Relaxed structures: F-43m CdTe(110) on P-43m Cu3NbSe4(110)

3 cells of CdTe(110) on 2 of Cu3NbSe4(110), with [1-1-2] along [1-10]; the film is strained by −0.5% and −0.5% in the plane and +0.7% along its normal. The learned potential PET-MAD placed the film on the substrate, for up to three pairs of terminations. DFT then relaxed up to 6 Å on each side of the interface, with the rest of the substrate held and the rest of the film rigid, and the same atoms of each slab alone.

The interface (30 Cd, 36 Cu, 12 Nb, 48 Se and 30 Te atoms), relaxed in r2SCAN+rVV10:
156
Lattice="0 7.9511 0 -11.2445 0 0 0 0 60.48" pbc="T T F"
Se -6.949 0.237 6.912
Se -1.327 0.237 6.912
Cu -8.191 2.118 7.405
Cu -2.569 2.118 7.405
Cu -11.239 0.035 8.929
Cu -5.616 0.035 8.929
Se -9.848 5.998 8.882
Se -4.226 5.998 8.882
Nb -8.432 7.944 8.881
Nb -2.81 7.944 8.881
Se -9.861 2.058 9.021
Se -4.239 2.058 9.021
Cu -8.393 1.959 10.941
Cu -2.77 1.959 10.941
Se -7.019 3.978 10.897
Se -1.397 3.978 10.897
Cu -8.485 5.951 10.878
Cu -2.863 5.951 10.878
Se -7.037 7.911 10.895
Se -1.414 7.911 10.895
Se -9.848 1.975 12.893
Se -4.226 1.975 12.893
Nb -8.433 3.976 12.893
Cu -5.622 3.976 12.893
Nb -2.811 3.976 12.893
Cu 0 3.976 12.893
Se -9.848 5.976 12.893
Se -4.226 5.976 12.893
Se -7.019 0 14.868
Se -1.397 0 14.868
Cu -8.433 1.988 14.881
Cu -2.811 1.988 14.881
Se -7.019 3.976 14.893
Se -1.397 3.976 14.893
Cu -8.433 5.963 14.881
Cu -2.811 5.963 14.881
Nb -8.433 0 16.869
Cu -5.622 0 16.869
Nb -2.811 0 16.869
Cu 0 0 16.869
Se -9.848 2 16.869
Se -4.226 2 16.869
Se -9.848 5.951 16.869
Se -4.226 5.951 16.869
Se -7.019 3.976 18.844
Se -1.397 3.976 18.844
Se -7.019 0 18.869
Se -1.397 0 18.869
Cu -8.433 1.988 18.856
Cu -2.811 1.988 18.856
Cu -8.433 5.963 18.856
Cu -2.811 5.963 18.856
Se -9.848 1.975 20.844
Se -4.226 1.975 20.844
Nb -8.433 3.976 20.844
Cu -5.622 3.976 20.844
Nb -2.811 3.976 20.844
Cu 0 3.976 20.844
Se -9.848 5.976 20.844
Se -4.226 5.976 20.844
Se -7.019 0 22.819
Se -1.397 0 22.819
Cu -8.433 1.988 22.832
Cu -2.811 1.988 22.832
Se -7.019 3.976 22.844
Se -1.397 3.976 22.844
Cu -8.433 5.963 22.832
Cu -2.811 5.963 22.832
Nb -8.433 0 24.82
Cu -5.622 0 24.82
Nb -2.811 0 24.82
Cu 0 0 24.82
Se -9.848 2 24.82
Se -4.226 2 24.82
Se -9.848 5.951 24.82
Se -4.226 5.951 24.82
Se -1.386 3.85 26.745
Se -7.013 0.046 26.812
Cu -2.887 1.931 26.774
Cu -8.322 2.108 26.78
Se -6.966 4.15 26.81
Cu -2.716 5.887 26.844
Cu -8.485 6.03 26.801
Se -1.398 7.932 26.818
Se -4.407 2.009 28.653
Cu -11.146 3.784 28.67
Se -10.052 6.011 28.66
Nb -2.711 3.694 28.815
Nb -8.375 4.191 28.818
Cu -5.507 4.205 28.802
Se -9.513 2.057 28.859
Se -3.77 5.919 29.085
Cu -8.624 6.535 30.459
Se -1.152 3.251 30.667
Se -6.971 4.869 30.716
Cu -2.204 5.386 30.815
Te -8.744 0.468 32.197
Cd -0.202 1.241 32.449
Te -4.553 2.879 32.446
Cd -7.333 2.915 32.646
Te -1.334 6.583 32.775
Cd -3.955 5.484 33.092
Te -8.603 4.515 34.672
Cd -0.157 4.873 34.696
Cd -7.955 7.284 34.697
Cd -3.891 1.881 34.924
Te -1.093 2.22 34.91
Te -5.102 7.273 34.868
Te -8.656 0.676 37.112
Cd -0.233 0.693 37.112
Cd -7.729 3.343 37.112
Te -4.908 3.326 37.112
Cd -3.981 5.994 37.112
Te -1.16 5.977 37.112
Cd -3.981 2.018 39.434
Te -1.16 2.001 39.434
Te -8.656 4.652 39.434
Cd -0.233 4.669 39.434
Cd -7.729 7.319 39.434
Te -4.908 7.302 39.434
Te -8.656 0.676 41.757
Cd -0.233 0.693 41.757
Cd -7.729 3.343 41.757
Te -4.908 3.326 41.757
Cd -3.981 5.994 41.757
Te -1.16 5.977 41.757
Cd -3.981 2.018 44.079
Te -1.16 2.001 44.079
Te -8.656 4.652 44.079
Cd -0.233 4.669 44.079
Cd -7.729 7.319 44.079
Te -4.908 7.302 44.079
Te -8.656 0.676 46.402
Cd -0.233 0.693 46.402
Cd -7.729 3.343 46.402
Te -4.908 3.326 46.402
Cd -3.981 5.994 46.402
Te -1.16 5.977 46.402
Cd -3.981 2.018 48.724
Te -1.16 2.001 48.724
Te -8.656 4.652 48.724
Cd -0.233 4.669 48.724
Cd -7.729 7.319 48.724
Te -4.908 7.302 48.724
Te -8.689 0.723 50.997
Te -4.941 3.373 50.997
Te -1.193 6.023 50.997
Cd -0.274 0.75 51.131
Cd -7.77 3.4 51.131
Cd -4.022 6.05 51.131
Cd -3.704 1.633 52.756
Cd -11.201 4.283 52.756
Cd -7.453 6.934 52.756
Te -1.071 1.881 53.569
Te -8.567 4.531 53.569
Te -4.819 7.182 53.569

The strained slab of F-43m CdTe(110) alone (30 Cd and 30 Te atoms), relaxed in r2SCAN+rVV10:
60
Lattice="0 7.9511 0 -11.2445 0 0 0 0 34.56" pbc="T T F"
Te -8.537 0.57 6.629
Te -4.789 3.22 6.629
Te -1.041 5.87 6.629
Cd -11.171 0.321 7.444
Cd -7.422 2.972 7.444
Cd -3.674 5.622 7.444
Cd -3.996 2.093 9.069
Cd -0.248 4.743 9.069
Cd -7.744 7.393 9.069
Te -1.168 2.065 9.2
Te -8.664 4.715 9.2
Te -4.916 7.365 9.2
Te -8.632 0.694 11.474
Cd -0.209 0.711 11.474
Te -4.884 3.344 11.474
Cd -7.705 3.361 11.474
Cd -3.957 6.011 11.474
Te -1.136 5.995 11.474
Cd -3.957 2.036 13.796
Te -1.136 2.019 13.796
Te -8.632 4.669 13.796
Cd -0.209 4.686 13.796
Cd -7.705 7.337 13.796
Te -4.884 7.32 13.796
Te -8.632 0.694 16.119
Cd -0.209 0.711 16.119
Te -4.884 3.344 16.119
Cd -7.705 3.361 16.119
Cd -3.957 6.011 16.119
Te -1.136 5.995 16.119
Cd -3.957 2.036 18.442
Te -1.136 2.019 18.441
Te -8.632 4.669 18.441
Cd -0.209 4.686 18.442
Cd -7.705 7.337 18.442
Te -4.884 7.32 18.441
Te -8.632 0.694 20.764
Cd -0.209 0.711 20.764
Te -4.884 3.344 20.764
Cd -7.705 3.361 20.764
Cd -3.957 6.011 20.764
Te -1.136 5.995 20.764
Cd -3.957 2.036 23.087
Te -1.136 2.019 23.086
Te -8.632 4.669 23.086
Cd -0.209 4.686 23.087
Cd -7.705 7.337 23.087
Te -4.884 7.32 23.086
Te -8.665 0.74 25.359
Te -4.917 3.391 25.359
Te -1.169 6.041 25.359
Cd -0.25 0.767 25.493
Cd -7.746 3.417 25.493
Cd -3.998 6.068 25.493
Cd -3.681 1.65 27.119
Cd -11.177 4.301 27.119
Cd -7.429 6.951 27.119
Te -1.047 1.899 27.931
Te -8.543 4.549 27.931
Te -4.795 7.199 27.931
